Relaxed point defects in Ag2Ga2Se3S (C2)

Each is one defect in a periodic cell, named by the atoms that it adds and removes. Nearby atoms may have rearranged, and its site needn't be the most stable one. Unless it was free, the lattice is the bulk crystal's, which may come from another functional.

P in place of one S atom (Ag32Ga32PS15Se48, atomic moments summing to 0.6 μB), relaxed in r2SCAN:
128
Lattice="-15.0688 0 5.2349 -3.962 0 -15.4981 -9.5154 -12.0261 -5.1316" pbc="T T T"
Ga -13.003 -9.103 -18.663
P -14.873 -10.317 -18.04
Ga -16.744 -9.111 -17.404
Ga -10.594 -6.067 -17.419
Se -12.327 -7.63 -16.856
Se -18.56 -10.62 -16.829
Se -16.29 -7.72 -15.458
Se -10.1 -4.719 -15.472
Se -22.401 -10.755 -15.427
Ag -11.969 -9.059 -14.578
Ag -11.976 -3.061 -14.567
Ag -24.216 -9.026 -14.517
Ag -18.13 -6.044 -14.533
Ag -5.774 -0.015 -14.526
Se -14.031 -10.648 -14.118
Se -14.02 -4.64 -14.065
Se -7.875 -1.615 -14.085
Se -26.25 -10.608 -14.011
Se -20.174 -7.624 -14.035
Ga -15.795 -9.076 -13.532
Ga -21.923 -6.057 -13.478
Ga -9.628 -6.08 -13.533
Ga -15.773 -3.077 -13.503
Ga -9.639 -0.058 -13.515
S -17.657 -10.264 -12.87
S -11.499 -7.265 -12.88
S -11.51 -1.253 -12.888
S -23.782 -7.239 -12.818
S -17.645 -4.256 -12.845
Ga -7.236 -3.077 -12.273
Ga -19.533 -9.087 -12.219
Ga -13.379 -6.091 -12.238
Ga -19.52 -3.08 -12.209
Ga -13.381 -0.08 -12.233
Se -21.278 -10.652 -11.656
Se -15.123 -7.667 -11.684
Se -8.982 -4.64 -11.701
Se -15.136 -1.637 -11.67
Se -21.278 -4.628 -11.643
Ag -4.903 -0.013 -11.279
Ag -10.99 -9.055 -11.176
Ag -17.13 -6.062 -11.151
Ag -11.002 -3.042 -11.181
Ag -23.293 -9.055 -11.132
Se -12.884 -10.747 -10.297
Se -19.035 -7.733 -10.276
Se -12.885 -4.739 -10.294
Se -19.038 -1.73 -10.267
Se -6.742 -1.728 -10.326
Se -25.178 -10.745 -10.248
Ag -14.748 -9.068 -9.378
Ag -20.893 -6.058 -9.353
Ag -8.608 -6.069 -9.404
Ag -14.742 -3.052 -9.378
Ag -8.609 -0.029 -9.449
Se -16.798 -10.643 -8.883
Se -10.648 -7.658 -8.89
Se -22.938 -7.637 -8.855
Se -16.794 -4.631 -8.882
Se -10.64 -1.626 -8.912
Ga -6.267 -3.072 -8.38
Ga -12.403 -0.075 -8.353
Ga -18.555 -9.081 -8.328
Ga -12.403 -6.089 -8.346
Ga -18.549 -3.076 -8.316
S -20.424 -10.261 -7.671
S -14.28 -7.265 -7.698
S -20.424 -4.253 -7.671
S -8.136 -4.252 -7.733
S -14.268 -1.255 -7.691
Ga -16.158 -6.085 -7.056
Ga -10.013 -3.077 -7.085
Ga -16.142 -0.062 -7.074
Ga -3.867 -0.067 -7.127
Ga -22.301 -9.088 -7.027
Ga -9.981 -9.08 -7.049
Se -5.621 -1.62 -6.555
Se -24.048 -10.654 -6.465
Se -11.747 -10.652 -6.467
Se -17.908 -7.647 -6.492
Se -11.754 -4.649 -6.516
Se -17.901 -1.623 -6.499
Ag -13.772 -9.042 -5.977
Ag -19.919 -6.051 -5.969
Ag -7.604 -6.03 -6.023
Ag -13.764 -3.05 -5.989
Ag -7.642 -0.027 -6.026
Se -15.66 -10.741 -5.109
Se -21.807 -7.737 -5.082
Se -9.476 -7.721 -5.126
Se -15.672 -4.718 -5.123
Se -9.521 -1.722 -5.144
Ag -5.226 -3.034 -4.254
Ag -17.519 -9.066 -4.191
Ag -11.375 -6.081 -4.22
Ag -17.521 -3.04 -4.204
Ag -11.377 -0.039 -4.226
Se -19.566 -10.645 -3.69
Se -13.445 -7.626 -3.714
Se -19.571 -4.616 -3.707
Se -7.269 -4.616 -3.75
Se -13.42 -1.624 -3.72
Ga -15.191 -6.066 -3.172
Ga -9.041 -3.072 -3.195
Ga -15.177 -0.063 -3.17
Ga -2.886 -0.062 -3.196
Ga -21.321 -9.088 -3.134
S -4.762 -1.237 -2.563
S -23.189 -10.27 -2.472
S -17.067 -7.239 -2.529
S -10.908 -4.259 -2.541
S -17.056 -1.239 -2.517
Ga -18.933 -6.062 -1.881
Ga -12.783 -3.079 -1.894
Ga -6.646 -0.063 -1.92
Se -8.391 -1.632 -1.362
Se -20.671 -7.636 -1.314
Se -14.545 -4.63 -1.335
Ag -4.262 -3.031 -0.859
Ag -16.596 -9.014 -0.808
Ag -10.408 -6.072 -0.84
Ag -16.549 -3.025 -0.804
Ag -10.401 -0.03 -0.833
Se -12.289 -1.724 0.049
Se -18.44 -4.715 0.067
Ag -14.143 -0.04 0.966
Se -16.196 -1.614 1.471
Ag -13.171 -0.026 4.395

Bi in place of one Se atom (Ag12BiGa12S6Se17, charge -1), loosely relaxed in r2SCAN:
48
Lattice="-3.3693 9.0196 -5.1574 3.3693 9.0196 5.1574 5.5534 0 -10.3665" pbc="T T T"
Se 3.33 7.298 -11.674
Se 3.244 13.398 -11.743
Ag 1.348 8.958 -11.386
Se 5.416 4.384 -10.366
Se 5.518 16.32 -10.354
Se 5.52 10.262 -10.345
Ag 3.635 11.947 -9.479
Ag 3.53 5.963 -9.304
Se 1.589 10.365 -8.967
Ga 6.038 2.92 -8.48
Ga 6.053 8.975 -8.406
Ga 6.035 14.976 -8.402
S 4.163 7.811 -7.751
S 4.156 13.775 -7.799
S 4.095 1.849 -7.704
Ga 2.207 2.945 -7.054
Ga 2.297 8.995 -7.097
Ga 2.298 14.972 -7.138
Se 0.6 7.352 -6.561
Se 6.747 10.376 -6.558
Ag -1.593 8.77 -6.542
Se 0.629 13.354 -6.545
Ag 4.691 11.945 -6.169
Ag 4.63 5.995 -6.086
Se 2.733 4.362 -5.16
Se 2.805 16.333 -5.193
Se 2.814 10.314 -5.149
Ag 0.845 6.003 -4.17
Ag 7.11 9.025 -4.188
Bi -1.078 10.261 -4.167
Ag 0.925 12.066 -4.112
Se 5.052 7.411 -3.802
Se 4.923 13.324 -3.794
Ga 3.274 2.981 -3.253
Ga 3.256 8.916 -3.217
Ga 3.273 14.979 -3.247
S 1.34 1.867 -2.682
S 1.478 7.686 -2.454
S 1.403 13.87 -2.507
Ga -0.483 8.908 -1.983
Ga -0.527 3.015 -1.935
Ga -0.558 14.941 -1.886
Se 3.871 10.351 -1.358
Ag 1.805 11.912 -0.968
Ag 1.911 5.807 -0.826
Ag 4.264 8.912 0.955
Se 2.182 13.39 1.337
Se 2.209 7.354 1.413

Bi in place of one Se atom (Ag12BiGa12S6Se17, charge +1), loosely relaxed in r2SCAN:
48
Lattice="-3.3693 9.0196 -5.1574 3.3693 9.0196 5.1574 5.5534 0 -10.3665" pbc="T T T"
Se 3.325 7.384 -11.812
Se 3.407 13.343 -11.607
Ag 1.308 8.938 -11.187
Bi 5.546 4.666 -10.365
Se 5.541 10.274 -10.364
Se 5.546 16.348 -10.371
Ag 3.361 6.221 -9.462
Ag 3.718 11.935 -9.297
Se 1.648 10.384 -8.935
Ga 6.032 14.938 -8.489
Ga 6.005 8.94 -8.419
Ga 6.059 2.941 -8.317
S 4.187 1.717 -7.707
S 4.145 7.772 -7.693
S 4.168 13.815 -7.72
Ga 2.328 2.911 -7.097
Ga 2.249 8.958 -7.084
Ga 2.276 14.971 -7.119
Se 6.708 10.355 -6.603
Se 0.525 7.366 -6.549
Se 0.501 13.355 -6.543
Ag 4.67 11.92 -6.174
Ag 4.729 5.906 -6.089
Ag -1.489 8.994 -6.085
Se 2.779 4.306 -5.182
Se 2.777 10.342 -5.185
Se 2.773 16.323 -5.179
Ag 0.835 5.91 -4.27
Ag 7.035 9.01 -4.276
Ag 0.885 11.928 -4.202
Se 5.029 7.371 -3.817
Se -1.155 10.363 -3.771
Se 5.059 13.352 -3.828
Ga 3.23 2.908 -3.27
Ga 3.306 8.965 -3.282
Ga 3.28 14.964 -3.246
S 1.409 7.785 -2.674
S 1.371 1.724 -2.643
S 1.395 13.803 -2.633
Ga -0.514 2.941 -2.05
Ga -0.453 8.951 -1.954
Ga -0.475 14.934 -1.891
Se 3.909 10.387 -1.431
Ag 1.826 11.912 -1.046
Ag 2.176 6.207 -0.922
Ag 4.249 8.956 0.832
Se 2.154 13.347 1.236
Se 2.234 7.382 1.431

Bi in place of one Se atom (Ag12BiGa12S6Se17, atomic moments summing to 0.7 μB), loosely relaxed in r2SCAN:
48
Lattice="-3.3693 9.0196 -5.1574 3.3693 9.0196 5.1574 5.5534 0 -10.3665" pbc="T T T"
Se 3.319 7.377 -11.795
Se 3.39 13.346 -11.61
Ag 1.298 8.943 -11.216
Ag 3.352 6.171 -9.384
Ag 3.728 11.932 -9.323
Se 1.656 10.382 -8.954
Ga 6.055 14.958 -8.486
Ga 6.04 2.961 -8.356
Ga 6.019 8.935 -8.416
S 4.164 1.741 -7.705
S 4.146 7.788 -7.689
S 4.192 13.819 -7.741
Ga 2.295 2.918 -7.101
Ga 2.256 8.971 -7.092
Ga 2.3 14.969 -7.132
Se 0.52 7.384 -6.557
Se 6.716 10.361 -6.619
Se 0.582 13.347 -6.564
Ag 4.693 11.932 -6.174
Ag 4.722 5.917 -6.092
Ag -1.49 9.029 -6.087
Se 2.775 4.309 -5.186
Se 2.774 10.352 -5.186
Se 2.776 16.319 -5.186
Ag 0.828 5.917 -4.279
Ag 7.042 9.027 -4.285
Ag 0.857 11.932 -4.196
Se 5.03 7.384 -3.814
Se -1.166 10.36 -3.75
Se 4.968 13.346 -3.806
Ga 3.255 2.92 -3.271
Ga 3.294 8.97 -3.28
Ga 3.25 14.969 -3.238
S 1.386 1.742 -2.666
S 1.405 7.787 -2.681
S 1.357 13.819 -2.629
Ga -0.49 2.962 -2.015
Ga -0.469 8.933 -1.955
Ga -0.506 14.957 -1.885
Se 3.893 10.381 -1.418
Ag 2.199 6.172 -0.983
Ag 1.822 11.932 -1.047
Bi -0.002 4.653 -0.002
Se -0.002 10.263 -0.003
Se -0.001 16.365 -0.003
Ag 4.256 8.944 0.843
Se 2.158 13.346 1.239
Se 2.233 7.38 1.426

Sb in place of one Se atom (Ag12Ga12S6SbSe17, charge -1), loosely relaxed in r2SCAN:
48
Lattice="-3.3693 9.0196 -5.1574 3.3693 9.0196 5.1574 5.5534 0 -10.3665" pbc="T T T"
Se 3.239 13.423 -11.75
Se 3.318 7.347 -11.71
Ag 1.312 8.988 -11.3
Se 5.467 4.341 -10.368
Se 5.538 16.303 -10.366
Se 5.554 10.242 -10.345
Ag 3.698 11.967 -9.526
Ag 3.605 5.976 -9.407
Se 1.641 10.396 -8.967
Ga 6.041 2.911 -8.453
Ga 6.056 8.96 -8.393
Ga 6.042 14.977 -8.407
S 4.166 7.788 -7.767
S 4.168 13.77 -7.804
S 4.106 1.811 -7.74
Ga 2.308 14.965 -7.16
Ga 2.227 2.932 -7.101
Ga 2.308 8.984 -7.115
Se 0.564 7.402 -6.586
Se 6.735 10.394 -6.57
Se 0.595 13.385 -6.582
Ag -1.535 8.937 -6.196
Ag 4.611 6 -6.064
Ag 4.704 11.992 -6.118
Se 2.742 4.316 -5.184
Se 2.855 10.294 -5.173
Se 2.793 16.321 -5.208
Ag 0.881 6.013 -4.269
Ag 7.106 9.008 -4.263
Ag 0.998 12.067 -4.243
Sb -1.014 10.38 -4.008
Se 5.052 7.417 -3.805
Se 4.964 13.377 -3.796
Ga 3.265 2.952 -3.258
Ga 3.254 8.92 -3.22
Ga 3.269 14.993 -3.246
S 1.357 1.808 -2.683
S 1.461 7.685 -2.502
S 1.411 13.845 -2.543
Ga -0.467 8.918 -1.991
Ga -0.484 2.986 -1.945
Ga -0.529 14.934 -1.909
Se 3.858 10.38 -1.387
Ag 1.807 11.965 -0.908
Ag 1.9 5.869 -0.816
Ag 4.265 8.933 0.881
Se 2.232 7.369 1.417
Se 2.221 13.411 1.361

Sb in place of one Se atom (Ag12Ga12S6SbSe17, charge +1), loosely relaxed in r2SCAN:
48
Lattice="-3.3693 9.0196 -5.1574 3.3693 9.0196 5.1574 5.5534 0 -10.3665" pbc="T T T"
Se 3.284 7.416 -11.795
Se 3.372 13.374 -11.642
Ag 1.267 8.991 -11.192
Sb 5.547 4.489 -10.366
Se 5.544 16.34 -10.365
Ag 3.558 6.1 -9.51
Ag 3.715 11.939 -9.373
Se 1.637 10.404 -8.936
Ga 6.014 14.947 -8.458
Ga 5.995 8.944 -8.421
Ga 6.077 2.934 -8.332
S 4.18 1.728 -7.756
S 4.122 7.769 -7.74
S 4.136 13.8 -7.746
Ga 2.32 2.913 -7.121
Ga 2.244 8.962 -7.099
Ga 2.254 14.969 -7.125
Se 0.514 7.382 -6.551
Se 6.665 10.368 -6.601
Se 0.459 13.379 -6.547
Ag 4.671 5.923 -6.111
Ag -1.499 9.003 -6.054
Ag 4.639 11.958 -6.131
Se 2.759 4.294 -5.189
Se 2.768 10.326 -5.185
Se 2.766 16.325 -5.191
Ag 0.843 5.926 -4.275
Ag 7.023 8.989 -4.303
Ag 0.904 11.955 -4.229
Se 5.011 7.368 -3.826
Se -1.126 10.372 -3.764
Se 5.069 13.39 -3.823
Ga 3.209 2.913 -3.261
Ga 3.286 8.953 -3.276
Ga 3.274 14.981 -3.249
S 1.353 1.719 -2.629
S 1.407 7.762 -2.637
S 1.395 13.809 -2.63
Ga -0.536 2.928 -2.039
Ga -0.461 8.941 -1.947
Ga -0.479 14.951 -1.906
Se 3.898 10.398 -1.443
Ag 1.831 11.945 -1.018
Ag 1.984 6.101 -0.864
Se -0.002 10.28 -0.004
Ag 4.257 8.978 0.812
Se 2.155 13.365 1.27
Se 2.243 7.411 1.428

Sb in place of one Se atom (Ag12Ga12S6SbSe17, atomic moments summing to 0.6 μB), loosely relaxed in r2SCAN:
48
Lattice="-3.3693 9.0196 -5.1574 3.3693 9.0196 5.1574 5.5534 0 -10.3665" pbc="T T T"
Se 3.297 7.396 -11.791
Se 3.374 13.365 -11.643
Ag 1.275 8.962 -11.203
Ag 3.532 6.069 -9.455
Ag 3.726 11.938 -9.376
Se 1.657 10.39 -8.948
Ga 6.041 14.955 -8.462
Ga 6.048 2.941 -8.356
Ga 6.019 8.927 -8.417
S 4.173 13.799 -7.752
S 4.164 1.735 -7.725
S 4.142 7.767 -7.729
Ga 2.299 2.92 -7.112
Ga 2.266 8.955 -7.108
Ga 2.29 14.966 -7.136
Se 0.521 7.385 -6.557
Se 6.693 10.368 -6.62
Se 0.543 13.374 -6.567
Ag 4.696 5.932 -6.089
Ag -1.493 9.017 -6.062
Ag 4.673 11.948 -6.133
Se 2.776 4.295 -5.186
Se 2.775 10.322 -5.186
Se 2.776 16.306 -5.186
Ag 0.856 5.931 -4.281
Ag 7.048 9.017 -4.309
Ag 0.876 11.95 -4.242
Se 5.03 7.387 -3.814
Se -1.142 10.367 -3.75
Se 5.005 13.371 -3.806
Ga 3.252 2.92 -3.26
Ga 3.284 8.955 -3.264
Ga 3.26 14.965 -3.236
S 1.387 1.735 -2.646
S 1.409 7.766 -2.642
S 1.377 13.799 -2.621
Ga -0.497 2.942 -2.014
Ga -0.469 8.925 -1.953
Ga -0.49 14.955 -1.908
Se 3.894 10.39 -1.423
Ag 1.827 11.94 -0.996
Ag 2.019 6.074 -0.91
Sb -0.001 4.501 -0.001
Se 0 10.258 -0.003
Se 0 16.342 -0.002
Ag 4.28 8.963 0.831
Se 2.177 13.365 1.273
Se 2.256 7.399 1.423

Sb in place of one Se atom (Ag12Ga12S6SbSe17, charge +3), relaxed in r2SCAN:
48
Lattice="-3.3693 9.0196 -5.1574 3.3693 9.0196 5.1574 5.5534 0 -10.3665" pbc="T T T"
S 2.094 10.371 -13.324
Se 3.326 13.481 -11.702
Se 3.354 7.157 -11.594
Ag 1.427 8.951 -11.251
Se 5.469 4.532 -10.411
Se 5.552 16.336 -10.28
Ag 3.668 11.961 -9.46
Ag 3.554 5.944 -9.094
Se 1.596 10.42 -9.03
Ga 6.535 3.382 -8.654
Ga 6.057 9.045 -8.372
Ga 6.104 14.889 -8.386
S 4.124 7.938 -7.751
S 4.167 13.797 -7.811
Ga 2.332 15.048 -7.198
Ga 2.187 9.031 -7.138
Ga 1.563 3.25 -6.873
Se 0.492 7.349 -6.647
Se 0.643 13.408 -6.616
Se 6.607 10.506 -6.515
Ag -1.638 8.862 -6.362
Ag 4.69 6.108 -6.176
Ag 4.38 11.907 -6.149
Se 2.779 16.425 -5.258
Se 2.825 4.351 -5.226
Se 2.431 10.394 -5.121
Ag 0.882 5.996 -4.341
Ag 7.042 9.117 -4.247
Ag 0.23 12.115 -4.219
Se 5.071 7.501 -3.88
Sb -1.222 9.875 -3.861
Se 4.911 13.323 -3.823
Ga 3.197 14.986 -3.372
Ga 3.266 2.992 -3.264
Ga 3.221 8.973 -3.335
S 1.332 13.782 -2.644
S 1.383 1.875 -2.498
S 1.55 7.584 -2.542
Ga -0.55 3.035 -1.898
Ga -0.467 15.015 -1.876
Ga -0.299 8.523 -1.646
Se 3.906 10.221 -1.332
Ag 1.971 11.963 -1.006
Ag 2.049 5.919 -0.738
Se 0.022 10.293 -0.058
Ag 4.332 9.016 1.072
Se 2.265 13.359 1.313
Se 2.268 7.468 1.466

Sb in place of one Se atom (Ag12Ga12S6SbSe17, charge +2, atomic moments summing to 0.7 μB), loosely relaxed in r2SCAN:
48
Lattice="-3.3693 9.0196 -5.1574 3.3693 9.0196 5.1574 5.5534 0 -10.3665" pbc="T T T"
Se 3.323 8.048 -12.404
Se 3.276 13.301 -11.774
Ag 1.219 9.01 -11.122
Se 5.414 16.292 -10.538
Se 5.414 4.387 -10.358
Se 5.591 10.387 -10.254
Ag 3.667 12.111 -9.348
Ag 3.602 5.801 -9.031
Se 1.689 10.433 -8.923
Ga 6.067 15.046 -8.593
Ga 5.851 2.927 -8.466
Ga 6.091 8.948 -8.382
S 4.176 7.8 -7.788
S 4.036 1.742 -7.73
S 4.289 13.891 -7.692
Ga 2.274 8.929 -7.129
Ga 2.347 14.99 -7.089
Ga 2.212 2.941 -7.046
Se 0.512 7.361 -6.578
Se 6.701 10.429 -6.585
Se 0.653 13.34 -6.523
Ag -1.638 8.858 -6.364
Ag 4.605 11.929 -6.151
Ag 4.674 5.969 -6.137
Se 2.799 4.336 -5.167
Se 2.791 10.223 -5.143
Se 2.784 16.331 -5.134
Ag 0.975 6.061 -4.285
Ag 7.016 9.03 -4.333
Ag 0.999 11.849 -4.257
Sb -1.332 10.002 -3.857
Se 5.095 7.331 -3.815
Se 4.914 13.298 -3.796
Ga 3.307 2.985 -3.24
Ga 3.422 8.913 -3.189
Ga 3.226 14.909 -3.234
S 1.384 1.881 -2.553
S 1.322 13.713 -2.629
S 1.658 7.624 -2.464
Ga -0.585 14.873 -2.058
Ga -0.548 3.033 -1.949
Ga 0.064 9.028 -1.808
Se 3.889 10.357 -1.309
Ag 1.9 12.021 -0.875
Ag 1.956 5.763 -0.762
Ag 4.342 9.007 1.031
Se 2.259 7.404 1.334
Se 2.296 13.51 1.359

Pd in place of one Ga atom (Ag12Ga11PdS6Se18, charge -1, atomic moments summing to 1.6 μB), loosely relaxed in r2SCAN:
48
Lattice="-3.3693 9.0196 -5.1574 3.3693 9.0196 5.1574 5.5534 0 -10.3665" pbc="T T T"
Se 3.281 13.385 -11.884
Se 3.37 7.311 -11.75
Ag 1.36 8.812 -10.997
Se 5.445 10.273 -10.384
Se 5.498 16.348 -10.387
Ag 3.661 12.149 -9.6
Ag 3.798 5.825 -9.448
Se 1.724 10.437 -8.901
Pd 5.67 2.894 -8.589
Ga 6.023 8.953 -8.452
Ga 6.039 14.986 -8.463
S 4.184 7.728 -7.761
S 4.191 13.781 -7.772
S 4.074 1.567 -7.465
Ga 2.339 8.944 -7.115
Ga 2.322 14.967 -7.135
Ga 2.268 2.839 -7.018
Se 6.704 10.455 -6.665
Se 0.555 7.401 -6.559
Se 0.604 13.386 -6.541
Ag 4.741 5.975 -5.972
Ag -1.468 8.985 -6.016
Ag 4.695 12.037 -6.017
Se 2.813 10.323 -5.181
Se 2.801 4.286 -5.139
Se 2.755 16.258 -5.133
Ag 0.923 5.945 -4.269
Ag 7.138 9.23 -4.327
Ag 0.861 11.886 -4.192
Se 5.097 7.465 -3.77
Se -1.219 10.41 -3.773
Se 5.055 13.367 -3.697
Ga 3.286 2.928 -3.206
Ga 3.283 8.975 -3.236
Ga 3.27 14.922 -3.192
S 1.387 7.821 -2.664
S 1.405 1.755 -2.603
S 1.352 13.803 -2.611
Ga -0.458 3.026 -2.029
Ga -0.535 8.964 -2.017
Ga -0.561 14.969 -1.959
Se 3.78 10.403 -1.359
Ag 1.987 6.045 -1.057
Ag 1.696 11.952 -0.971
Se 0.148 4.406 -0.205
Ag 4.273 8.977 0.873
Se 2.223 7.41 1.344
Se 2.205 13.415 1.261

Pd in place of one Ga atom (Ag12Ga11PdS6Se18, charge +1), loosely relaxed in r2SCAN:
48
Lattice="-3.3693 9.0196 -5.1574 3.3693 9.0196 5.1574 5.5534 0 -10.3665" pbc="T T T"
Se 3.252 13.357 -11.923
Se 3.298 7.368 -11.774
Ag 1.263 8.88 -10.963
Se 5.489 10.284 -10.351
Se 5.488 16.29 -10.409
Ag 3.774 5.965 -9.555
Ag 3.668 12.129 -9.619
Se 1.737 10.43 -8.873
Pd 5.739 2.898 -8.586
Ga 6.035 14.953 -8.462
Ga 6.036 8.949 -8.406
S 4.17 13.745 -7.799
S 4.208 7.697 -7.728
S 4.168 1.556 -7.525
Ga 2.319 2.861 -7.068
Ga 2.346 8.91 -7.097
Ga 2.32 14.951 -7.117
Se 6.697 10.447 -6.606
Se 0.533 7.402 -6.531
Se 0.538 13.42 -6.538
Ag 4.707 12.071 -5.993
Ag 4.72 5.938 -5.933
Ag -1.497 8.981 -5.945
Se 2.841 10.321 -5.183
Se 2.827 4.247 -5.144
Se 2.757 16.233 -5.117
Ag 0.976 5.94 -4.299
Ag 7.104 9.115 -4.296
Ag 0.923 11.883 -4.299
Se 5.095 7.454 -3.76
Se -1.196 10.446 -3.75
Se 5.112 13.407 -3.714
Ga 3.283 2.906 -3.179
Ga 3.286 8.989 -3.222
Ga 3.284 14.908 -3.17
S 1.372 7.834 -2.681
S 1.408 1.729 -2.554
S 1.373 13.736 -2.609
Ga -0.454 2.979 -1.988
Ga -0.522 8.966 -1.957
Ga -0.519 14.945 -2.029
Se 3.857 10.412 -1.365
Ag 1.919 6.079 -1.038
Ag 1.764 11.963 -0.899
Se 0.145 4.42 -0.132
Ag 4.3 8.994 0.864
Se 2.246 7.427 1.333
Se 2.257 13.417 1.324

Pd in place of one Ga atom (Ag12Ga11PdS6Se18, charge +3), loosely relaxed in r2SCAN:
48
Lattice="-3.3693 9.0196 -5.1574 3.3693 9.0196 5.1574 5.5534 0 -10.3665" pbc="T T T"
Se 3.27 7.467 -11.746
Se 3.339 13.368 -11.746
Ag 1.218 9.028 -11.212
Se 5.558 10.302 -10.31
Ag 3.77 5.99 -9.629
Ag 3.692 12.052 -9.472
Se 1.687 10.404 -8.951
Pd 5.998 2.822 -8.36
Ga 6.041 8.939 -8.356
Ga 6.051 14.956 -8.385
S 4.069 1.706 -7.762
S 4.198 7.672 -7.75
S 4.158 13.763 -7.754
Ga 2.316 8.895 -7.153
Ga 2.206 2.957 -7.136
Ga 2.27 14.95 -7.121
Se 0.522 7.386 -6.551
Se 0.468 13.416 -6.564
Se 6.667 10.39 -6.525
Ag 4.715 5.907 -6.003
Ag -1.46 9.002 -5.957
Ag 4.659 12.016 -6.004
Se 2.801 4.258 -5.187
Se 2.804 10.276 -5.204
Se 2.753 16.324 -5.187
Ag 0.98 11.946 -4.376
Ag 0.962 5.946 -4.336
Ag 7.071 8.929 -4.251
Se 5.036 7.395 -3.795
Se -1.038 10.417 -3.779
Se 5.082 13.469 -3.809
Ga 3.243 2.894 -3.222
Ga 3.242 8.943 -3.231
Ga 3.266 14.971 -3.241
S 1.377 1.691 -2.571
S 1.381 7.726 -2.602
S 1.409 13.722 -2.612
Ga -0.424 14.958 -1.951
Ga -0.492 2.895 -1.927
Ga -0.429 8.967 -1.898
Se 3.836 10.412 -1.404
Ag 1.801 5.97 -0.85
Ag 1.826 12.028 -0.815
Se 0.023 16.313 0.022
Se 0.048 4.25 0.054
Ag 4.233 8.985 0.817
Se 2.248 7.379 1.392
Se 2.277 13.421 1.431

Pd in place of one Ga atom (Ag12Ga11PdS6Se18, charge -3), loosely relaxed in r2SCAN:
48
Lattice="-3.3693 9.0196 -5.1574 3.3693 9.0196 5.1574 5.5534 0 -10.3665" pbc="T T T"
Se 3.403 7.286 -11.644
Se 3.518 13.478 -11.466
Ag 1.372 8.938 -11.428
Se 5.539 10.254 -10.361
Ag 3.734 11.936 -9.3
Ag 3.937 5.623 -9.188
Se 1.638 10.392 -9.018
Ga 6.048 8.987 -8.395
Ga 6.08 15.032 -8.4
Pd 5.584 3.445 -8.167
S 3.983 1.731 -7.782
S 4.144 7.798 -7.785
S 4.209 13.846 -7.713
Ga 2.286 8.979 -7.162
Ga 2.18 2.797 -7.099
Ga 2.282 14.966 -7.147
Se 0.476 7.478 -6.598
Se 6.761 10.396 -6.565
Se 0.597 13.341 -6.568
Ag 4.678 5.755 -6.376
Ag 4.756 12.013 -6.07
Ag -1.247 9.403 -5.83
Se 2.714 4.27 -5.212
Se 2.791 10.347 -5.225
Se 2.784 16.361 -5.231
Ag 0.817 5.936 -4.356
Ag 7.018 8.862 -4.207
Ag 0.736 11.773 -4.23
Se 4.929 7.289 -3.875
Se 4.961 13.405 -3.735
Se -1.381 10.53 -3.51
Ga 3.246 2.939 -3.278
Ga 3.253 8.932 -3.299
Ga 3.221 14.998 -3.264
S 1.388 1.718 -2.699
S 1.385 7.747 -2.696
S 1.316 13.88 -2.726
Ga -0.438 3.021 -1.97
Ga -0.517 8.939 -2.032
Ga -0.48 15.064 -1.77
Se 3.665 10.391 -1.425
Ag 1.96 6.037 -1.012
Ag 1.636 12.074 -1.045
Se 0.242 4.3 -0.153
Se 0.188 16.491 0.08
Ag 4.19 8.932 0.776
Se 2.147 13.374 1.277
Se 2.192 7.368 1.445

Pd in place of one Ga atom (Ag12Ga11PdS6Se18, charge -2, atomic moments summing to 0.8 μB), loosely relaxed in r2SCAN:
48
Lattice="-3.3693 9.0196 -5.1574 3.3693 9.0196 5.1574 5.5534 0 -10.3665" pbc="T T T"
Se 3.249 13.39 -11.939
Se 3.402 7.297 -11.742
Ag 1.399 8.792 -10.972
Se 5.41 10.235 -10.408
Ag 3.674 12.206 -9.658
Ag 3.819 5.795 -9.404
Se 1.758 10.458 -8.904
Pd 5.392 2.909 -8.672
Ga 6.022 8.955 -8.472
Ga 6.048 14.997 -8.45
S 4.194 7.728 -7.751
S 4.21 13.773 -7.761
S 4.015 1.532 -7.424
Ga 2.349 8.945 -7.123
Ga 2.335 14.957 -7.14
Ga 2.248 2.825 -6.997
Se 6.711 10.471 -6.701
Se 0.558 7.409 -6.585
Se 0.635 13.361 -6.541
Ag 4.698 12.022 -5.994
Ag 4.799 5.991 -5.937
Ag -1.375 9.05 -5.93
Se 2.809 10.306 -5.174
Se 2.801 4.295 -5.133
Se 2.767 16.251 -5.138
Ag 7.22 9.289 -4.373
Ag 0.905 5.956 -4.307
Ag 0.821 11.864 -4.161
Se 5.14 7.488 -3.75
Se -1.269 10.425 -3.735
Se 5.047 13.363 -3.681
Ga 3.287 2.922 -3.215
Ga 3.293 8.95 -3.233
Ga 3.252 14.909 -3.19
S 1.419 1.728 -2.624
S 1.434 7.76 -2.641
S 1.324 13.823 -2.615
Ga -0.43 3.03 -2.06
Ga -0.506 8.942 -2.095
Ga -0.604 14.969 -1.891
Se 3.715 10.423 -1.367
Ag 2.039 6.034 -0.97
Ag 1.607 11.958 -0.977
Se 0.146 4.399 -0.242
Se -0.002 16.373 -0.001
Ag 4.279 8.983 0.818
Se 2.201 13.418 1.235
Se 2.244 7.424 1.383
